Relaxed structures: P63/mmc Ti2AlN(0001) on Fm-3m ThO2(111)

7 cells of Ti2AlN(0001) on 4 of ThO2(111), with [41-50] along [10-1]; the film is strained by +0.4% and +0.4% in the plane and −0.2% along its normal. The learned potential PET-MAD placed the film on the substrate, for up to three pairs of terminations. DFT then relaxed up to 6 Å on each side of the interface, with the rest of the substrate held and the rest of the film rigid, and the same atoms of each slab alone.

The interface (14 Al, 14 N, 48 O, 24 Th and 28 Ti atoms), relaxed in r2SCAN+rVV10:
128
Lattice="7.9049 0 0 -3.9524 6.8458 0 0 0 44.8" pbc="T T F"
O 3.948 0.001 6.915
O 7.9 0.001 6.915
O 1.972 3.424 6.915
O 5.924 3.424 6.915
Th 1.973 1.14 7.65
Th 5.926 1.14 7.65
Th -0.003 4.563 7.65
Th 3.95 4.563 7.65
O -0.001 2.284 8.491
O 3.951 2.284 8.491
O -1.977 5.707 8.491
O 1.975 5.707 8.491
O 1.976 1.141 10.001
O 5.929 1.141 10.001
O 0 4.563 10.001
O 3.953 4.563 10.001
Th -0.002 2.282 10.819
Th 3.95 2.282 10.819
Th -1.978 5.705 10.819
Th 1.974 5.705 10.819
O 0 0 11.636
O 3.952 0 11.636
O -1.976 3.423 11.636
O 1.976 3.423 11.636
O 0 2.282 13.249
O 3.952 2.282 13.249
O -1.976 5.705 13.249
O 1.976 5.705 13.249
Th 0 0 14.056
Th 3.952 0 14.056
Th -1.976 3.423 14.056
Th 1.976 3.423 14.056
O 1.976 1.141 14.863
O 5.929 1.141 14.863
O 0 4.564 14.863
O 3.952 4.564 14.863
O 0 0 16.476
O 3.952 0 16.476
O -1.976 3.423 16.476
O 1.976 3.423 16.476
Th 1.976 1.141 17.283
Th 5.929 1.141 17.283
Th 0 4.564 17.283
Th 3.952 4.564 17.283
O 0 2.282 18.09
O 3.952 2.282 18.09
O -1.976 5.705 18.09
O 1.976 5.705 18.09
O 1.973 1.148 19.704
O 5.938 1.14 19.703
O -0.006 4.557 19.704
O 3.954 4.565 19.692
Th 0.001 2.282 20.535
Th 3.934 2.282 20.496
Th -1.968 5.689 20.497
Th 1.986 5.72 20.498
O 3.954 0 21.287
O 5.893 3.396 21.327
O 1.972 3.467 21.323
O -3.91 6.829 21.33
O 3.846 2.246 22.936
O 0.001 2.293 22.95
O -1.891 5.636 22.943
O 1.996 5.8 22.941
Th 3.953 0.002 23.7
Th 5.832 3.362 23.753
Th 1.983 3.535 23.765
Th -3.861 6.782 23.764
O 3.962 4.559 24.326
O 2.194 0.496 25.221
O 5.256 1.283 25.236
O 0.445 5.089 25.237
Ti 3.949 4.56 26.497
Ti 3.365 1.636 26.61
Ti -1.127 5.504 26.61
Ti 1.72 6.522 26.608
Ti 0.653 0.664 26.705
Ti 6.187 2.514 26.704
Ti 1.077 3.65 26.705
N 3.953 0.001 27.755
N 6.792 0.948 27.808
N 1.711 1.992 27.802
N 4.509 2.947 27.77
N -0.598 3.91 27.807
N 2.275 4.894 27.774
N -2.829 5.852 27.773
Ti 2.84 3.269 28.914
Ti -2.274 4.259 28.915
Ti 0.55 5.233 28.948
Ti 3.382 6.183 28.921
Ti 2.261 0.341 28.952
Ti 5.076 1.304 28.951
Ti 0 2.288 28.963
Al 0.561 0.66 31.175
Al 3.384 1.638 31.175
Al 6.207 2.616 31.175
Al 1.125 3.594 31.175
Al 3.948 4.572 31.175
Al -1.133 5.55 31.175
Al 1.69 6.528 31.175
Ti 2.256 0.333 33.378
Ti 5.079 1.311 33.378
Ti -0.002 2.289 33.378
Ti 2.821 3.267 33.378
Ti -2.261 4.245 33.378
Ti 0.562 5.223 33.378
Ti 3.385 6.201 33.378
N 3.951 0.007 34.533
N 6.774 0.985 34.533
N 1.692 1.963 34.533
N 4.515 2.941 34.533
N -0.567 3.919 34.533
N 2.257 4.897 34.533
N -2.825 5.875 34.533
Ti 0.566 0.659 35.701
Ti 3.389 1.637 35.701
Ti 6.212 2.615 35.701
Ti 1.13 3.593 35.701
Ti 3.953 4.571 35.701
Ti -1.128 5.549 35.701
Ti 1.695 6.527 35.701
Al 2.264 0.336 37.927
Al 5.088 1.314 37.927
Al 0.006 2.292 37.927
Al 2.829 3.27 37.927
Al -2.253 4.248 37.927
Al 0.571 5.226 37.927
Al 3.394 6.204 37.927

The strained slab of P63/mmc Ti2AlN(0001) alone (14 Al, 14 N and 28 Ti atoms), relaxed in r2SCAN+rVV10:
56
Lattice="7.9049 0 0 -3.9524 6.8458 0 0 0 25.6" pbc="T T F"
Ti 0.582 0.642 7.164
Ti 3.405 1.62 7.164
Ti 6.228 2.598 7.164
Ti 1.147 3.576 7.164
Ti 3.97 4.554 7.164
Ti -1.112 5.532 7.164
Ti 1.711 6.51 7.164
N 6.785 0.972 8.286
N 1.703 1.95 8.286
N 4.526 2.928 8.286
N -0.556 3.906 8.286
N 2.268 4.884 8.286
N -2.814 5.862 8.286
N 0.009 6.84 8.286
Ti 2.262 0.32 9.444
Ti 5.085 1.298 9.444
Ti 0.004 2.276 9.444
Ti 2.827 3.254 9.444
Ti -2.255 4.232 9.444
Ti 0.568 5.21 9.444
Ti 3.391 6.188 9.444
Al 0.572 0.651 11.681
Al 3.395 1.629 11.681
Al 6.218 2.607 11.681
Al 1.137 3.585 11.681
Al 3.96 4.563 11.681
Al -1.122 5.541 11.681
Al 1.701 6.519 11.681
Ti 2.268 0.324 13.885
Ti 5.091 1.302 13.885
Ti 0.009 2.28 13.885
Ti 2.832 3.258 13.885
Ti -2.25 4.236 13.885
Ti 0.574 5.213 13.885
Ti 3.397 6.191 13.885
N 6.785 0.976 15.039
N 1.704 1.954 15.039
N 4.527 2.932 15.039
N -0.555 3.91 15.039
N 2.268 4.888 15.039
N -2.814 5.865 15.039
N 0.01 6.843 15.039
Ti 0.577 0.65 16.207
Ti 3.4 1.628 16.207
Ti 6.223 2.606 16.207
Ti 1.142 3.584 16.207
Ti 3.965 4.562 16.207
Ti -1.117 5.54 16.207
Ti 1.706 6.518 16.207
Al 2.276 0.327 18.433
Al 5.099 1.304 18.433
Al 0.017 2.282 18.433
Al 2.84 3.26 18.433
Al -2.241 4.238 18.433
Al 0.582 5.216 18.433
Al 3.405 6.194 18.433

The interface (14 Al, 14 N, 48 O, 24 Th and 28 Ti atoms), relaxed in r2SCAN+rVV10:
128
Lattice="7.9049 0 0 -3.9524 6.8458 0 0 0 44.8" pbc="T T F"
O 3.948 0.001 6.883
O 7.9 0.001 6.883
O 1.972 3.424 6.883
O 5.924 3.424 6.883
Th 1.973 1.14 7.619
Th 5.926 1.14 7.619
Th -0.003 4.563 7.619
Th 3.95 4.563 7.619
O -0.001 2.284 8.46
O 3.951 2.284 8.46
O -1.977 5.707 8.46
O 1.975 5.707 8.46
O 1.976 1.141 9.97
O 5.929 1.141 9.97
O 0 4.563 9.97
O 3.953 4.563 9.97
Th -0.002 2.282 10.788
Th 3.95 2.282 10.788
Th -1.978 5.705 10.788
Th 1.974 5.705 10.788
O 0 0 11.605
O 3.952 0 11.605
O -1.976 3.423 11.605
O 1.976 3.423 11.605
O 0 2.282 13.218
O 3.952 2.282 13.218
O -1.976 5.705 13.218
O 1.976 5.705 13.218
Th 0 0 14.025
Th 3.952 0 14.025
Th -1.976 3.423 14.025
Th 1.976 3.423 14.025
O 1.976 1.141 14.832
O 5.929 1.141 14.832
O 0 4.564 14.832
O 3.952 4.564 14.832
O 0 0 16.445
O 3.952 0 16.445
O -1.976 3.423 16.445
O 1.976 3.423 16.445
Th 1.976 1.141 17.252
Th 5.929 1.141 17.252
Th 0 4.564 17.252
Th 3.952 4.564 17.252
O 0 2.282 18.059
O 3.952 2.282 18.059
O -1.976 5.705 18.059
O 1.976 5.705 18.059
O 1.995 1.152 19.671
O 5.911 1.152 19.67
O 3.953 4.544 19.671
O 0 4.565 19.659
Th -0.001 2.267 20.473
Th 3.953 2.283 20.469
Th -1.989 5.715 20.474
Th 1.991 5.713 20.474
O 0 0.002 21.189
O -1.95 3.439 21.306
O 1.949 3.439 21.307
O 0.004 6.816 21.308
O 3.95 2.285 22.817
O 0.016 2.083 22.922
O -2.158 5.793 22.918
O 2.147 5.818 22.928
Th 1.936 3.405 23.664
Th -1.97 3.472 23.664
O 0.002 4.567 23.709
Th 0.041 6.82 23.666
Th 0.004 0.004 23.806
O 2.253 1.151 24.744
O 5.771 1.383 24.735
O 3.825 4.312 24.754
Al 2.561 0.94 26.559
Al 5.786 1.746 26.554
Al 3.513 4.133 26.572
Al 0.502 3.044 26.752
Al -1.56 4.875 26.757
Al 1.062 5.743 26.758
Al 3.929 6.836 26.922
Ti 4.496 0.653 28.848
Ti 2.263 2.615 28.846
Ti 5.078 3.583 28.857
Ti -2.253 6.518 28.942
Ti -0.572 1.637 28.952
Ti -0.005 4.563 29.003
Ti 2.804 5.536 28.951
N 3.956 2.278 30.034
N 6.204 0.323 30.078
N 1.143 1.313 30.076
N -1.137 3.255 30.097
N 1.706 4.216 30.096
N 4.533 5.202 30.08
N -0.55 6.205 30.098
Ti 2.844 0.975 31.234
Ti 5.648 1.944 31.229
Ti 3.408 3.889 31.23
Ti -3.938 6.834 31.249
Ti 0.592 2.915 31.252
Ti -1.689 4.879 31.252
Ti 1.146 5.87 31.255
Al 4.527 0.651 33.466
Al -0.555 1.629 33.466
Al 2.268 2.607 33.466
Al 5.091 3.585 33.466
Al 0.01 4.563 33.466
Al 2.833 5.541 33.466
Al -2.249 6.519 33.466
Ti 2.832 0.975 35.688
Ti 5.655 1.953 35.688
Ti 0.574 2.931 35.688
Ti 3.397 3.909 35.688
Ti -1.685 4.887 35.688
Ti 1.138 5.865 35.688
Ti -3.943 6.843 35.688
N 6.218 0.323 36.833
N 1.136 1.301 36.833
N 3.959 2.279 36.833
N -1.123 3.257 36.833
N 1.701 4.235 36.833
N 4.524 5.213 36.833
N -0.558 6.191 36.833
Ti 4.527 0.648 37.981
Ti -0.555 1.626 37.981
Ti 2.268 2.604 37.981
Ti 5.091 3.582 37.981
Ti 0.009 4.56 37.981
Ti 2.833 5.538 37.981
Ti -2.249 6.516 37.981

The strained slab of P63/mmc Ti2AlN(0001) alone (14 Al, 14 N and 28 Ti atoms), relaxed in r2SCAN+rVV10:
56
Lattice="7.9049 0 0 -3.9524 6.8458 0 0 0 25.6" pbc="T T F"
Al 2.825 0.975 7.154
Al 5.648 1.953 7.154
Al 0.567 2.931 7.154
Al 3.389 3.91 7.154
Al -1.693 4.886 7.154
Al 1.13 5.865 7.154
Al -3.951 6.843 7.154
Ti 4.52 0.655 9.365
Ti -0.562 1.633 9.365
Ti 2.261 2.611 9.365
Ti 5.085 3.589 9.365
Ti 0.003 4.567 9.365
Ti 2.826 5.545 9.365
Ti -2.256 6.523 9.365
N 6.22 0.326 10.545
N 1.138 1.304 10.545
N 3.961 2.282 10.545
N -1.121 3.26 10.545
N 1.702 4.238 10.545
N 4.526 5.216 10.545
N -0.556 6.194 10.545
Ti 2.834 0.971 11.702
Ti 5.657 1.949 11.702
Ti 0.575 2.927 11.702
Ti 3.399 3.905 11.702
Ti -1.683 4.883 11.702
Ti 1.14 5.861 11.702
Ti -3.942 6.839 11.702
Al 4.523 0.657 13.919
Al -0.559 1.635 13.919
Al 2.264 2.612 13.919
Al 5.088 3.59 13.919
Al 0.006 4.569 13.919
Al 2.829 5.546 13.919
Al -2.253 6.524 13.919
Ti 0.005 0.003 16.141
Ti 2.829 0.981 16.141
Ti 5.652 1.959 16.141
Ti 0.57 2.937 16.141
Ti 3.393 3.915 16.141
Ti -1.688 4.893 16.141
Ti 1.135 5.871 16.141
N 6.214 0.329 17.287
N 1.132 1.307 17.287
N 3.955 2.285 17.287
N -1.126 3.263 17.287
N 1.697 4.24 17.287
N 4.52 5.218 17.287
N -0.562 6.197 17.287
Ti 4.523 0.654 18.434
Ti -0.559 1.632 18.434
Ti 2.264 2.61 18.434
Ti 5.088 3.588 18.434
Ti 0.006 4.566 18.434
Ti 2.829 5.543 18.434
Ti -2.253 6.521 18.434
